Relaxed structures: P-3m1 Rb2PtC2(11-20) on P-3c1 Mg4Ta2O9(0001)

1 cell of Rb2PtC2(11-20) on 2 of Mg4Ta2O9(0001), with [0001] along [11-20]; the film is strained by −1.1% and −4.0% in the plane and +2.9% along its normal. The learned potential PET-MAD placed the film on the substrate, for up to three pairs of terminations. DFT then relaxed up to 6 Å on each side of the interface, with the rest of the substrate held and the rest of the film rigid, and the same atoms of each slab alone.

The interface (18 C, 24 Mg, 54 O, 9 Pt, 18 Rb and 12 Ta atoms), relaxed in r2SCAN+rVV10:
135
Lattice="5.1353 0 0 0 8.8946 0 0 0 57.6" pbc="T T F"
Mg 0 2.961 6.932
Mg 2.567 7.409 6.932
O 1.677 0.121 7.32
O 4.188 1.387 7.317
O 1.836 2.927 7.32
O 4.245 4.568 7.32
O 1.62 5.834 7.317
O 4.404 7.374 7.32
Ta 2.567 4.443 8.15
Ta 5.135 8.89 8.15
Mg 2.567 1.479 8.682
Mg 5.135 5.926 8.682
O 0.746 1.298 9.636
O 3.316 3.148 9.638
O 1.068 4.444 9.636
O 3.314 5.745 9.636
O 0.749 7.596 9.638
O 3.635 8.892 9.636
Mg 5.134 2.964 10.505
Mg 2.567 7.412 10.505
Ta 0 0 11.131
Ta 2.568 4.447 11.131
O 4.387 1.55 11.95
O 1.6 3.025 11.95
O 4.284 4.32 11.95
O 1.819 5.997 11.95
O 4.167 7.472 11.95
O 1.716 8.768 11.95
Mg 2.568 1.482 12.903
Mg 0 5.93 12.903
Mg 0 2.965 13.354
Mg 2.568 7.412 13.354
O 3.419 0.127 14.308
O 0.968 1.423 14.308
O 3.316 2.897 14.308
O 0.851 4.574 14.308
O 3.536 5.87 14.308
O 0.748 7.345 14.308
Ta 0 0 15.117
Ta 2.568 4.447 15.117
Mg 2.568 1.482 15.786
Mg 0 5.93 15.786
O 1.486 0 16.619
O 4.393 1.287 16.619
O 1.825 3.161 16.619
O 4.053 4.447 16.619
O 1.825 5.734 16.619
O 4.393 7.608 16.619
Mg 0 2.965 17.452
Mg 2.568 7.412 17.452
Ta 0 0 18.12
Ta 2.568 4.447 18.12
O 0.748 1.55 18.93
O 3.536 3.025 18.93
O 0.851 4.32 18.93
O 3.316 5.997 18.93
O 0.968 7.472 18.93
O 3.419 8.768 18.93
Mg 2.568 1.482 19.883
Mg 0 5.93 19.883
Mg 0 2.965 20.334
Mg 2.568 7.412 20.334
O 1.716 0.127 21.288
O 4.167 1.423 21.288
O 1.819 2.897 21.288
O 4.284 4.574 21.288
O 1.6 5.87 21.288
O 4.387 7.345 21.288
Ta 5.118 0.015 22.129
Ta 2.577 4.436 22.133
Mg 0.001 5.946 22.562
Mg 2.557 1.456 22.775
O 0.732 1.275 23.593
O 3.272 3.163 23.59
O 3.639 8.866 23.568
O 1.029 4.534 23.659
O 3.421 5.744 23.656
O 0.698 7.487 23.682
Mg 5.122 2.942 24.6
Mg 2.548 7.451 24.6
Ta 5.089 0.062 25.159
Ta 2.566 4.381 25.16
Mg 5.122 5.979 25.16
O 4.25 1.565 25.817
O 4.272 4.386 25.903
O 1.781 5.91 25.909
O 4.175 7.498 25.903
O 1.661 8.828 25.902
O 1.632 3 25.968
Mg 2.523 1.448 26.798
Rb 2.544 7.148 28.364
Rb 0.342 4.145 28.463
C 0.862 1.192 28.942
C 2.121 1.213 29.007
Pt 4.063 1.204 28.981
C 0.708 5.602 31.297
Pt 3.908 5.634 31.299
C 1.971 5.668 31.287
Rb 2.413 2.712 31.543
Rb 0.375 8.553 31.509
C 0.723 1.159 34.161
C 1.987 1.184 34.161
Pt 3.923 1.173 34.161
Rb 0.256 4.17 34.163
Rb 2.463 7.066 34.159
Rb 2.463 2.618 36.913
C 0.723 5.607 36.914
C 1.987 5.631 36.914
Pt 3.923 5.621 36.914
Rb 0.256 8.618 36.916
C 0.723 1.159 39.668
C 1.987 1.184 39.667
Pt 3.923 1.173 39.667
Rb 0.256 4.17 39.67
Rb 2.463 7.066 39.666
Rb 2.463 2.618 42.42
C 0.723 5.607 42.421
C 1.987 5.631 42.421
Pt 3.923 5.621 42.421
Rb 0.256 8.618 42.423
C 0.723 1.159 45.174
C 1.987 1.184 45.174
Pt 3.923 1.173 45.174
Rb 0.256 4.17 45.176
Rb 2.463 7.066 45.173
Rb 2.452 2.651 47.801
Rb 0.237 8.576 47.801
C 0.732 5.587 48.019
C 1.989 5.639 48.017
Pt 3.928 5.614 48.045
C 0.708 1.117 50.407
C 1.964 1.203 50.403
Pt 3.903 1.165 50.406
Rb 0.421 3.958 50.683
Rb 2.282 7.253 50.674

The strained slab of P-3m1 Rb2PtC2(11-20) alone (18 C, 9 Pt and 18 Rb atoms), relaxed in r2SCAN+rVV10:
45
Lattice="5.1353 0 0 0 8.8946 0 0 0 35.84" pbc="T T F"
Rb 0.316 3.982 6.91
Rb 2.222 7.288 6.915
C 0.637 1.142 7.096
C 1.898 1.234 7.094
Pt 3.835 1.189 7.108
Pt 3.821 5.622 9.545
C 0.622 5.607 9.562
C 1.886 5.641 9.559
Rb 2.346 2.627 9.739
Rb 0.14 8.62 9.735
C 0.585 1.148 12.41
C 1.849 1.173 12.41
Pt 3.784 1.162 12.41
Rb 0.118 4.159 12.412
Rb 2.325 7.054 12.409
Rb 2.325 2.607 15.162
C 0.585 5.596 15.164
C 1.849 5.62 15.163
Pt 3.784 5.609 15.164
Rb 0.118 8.606 15.166
C 0.585 1.148 17.917
C 1.849 1.173 17.917
Pt 3.784 1.162 17.917
Rb 0.118 4.159 17.919
Rb 2.325 7.054 17.916
Rb 2.325 2.607 20.669
C 0.585 5.596 20.671
C 1.849 5.62 20.67
Pt 3.784 5.609 20.67
Rb 0.118 8.606 20.673
C 0.585 1.148 23.424
C 1.849 1.173 23.424
Pt 3.784 1.162 23.424
Rb 0.118 4.159 23.426
Rb 2.325 7.054 23.423
Rb 2.314 2.639 26.05
Rb 0.098 8.565 26.05
C 0.594 5.576 26.269
C 1.851 5.628 26.267
Pt 3.789 5.602 26.295
C 0.569 1.105 28.657
C 1.826 1.192 28.653
Pt 3.765 1.154 28.655
Rb 0.283 3.947 28.933
Rb 2.143 7.241 28.924
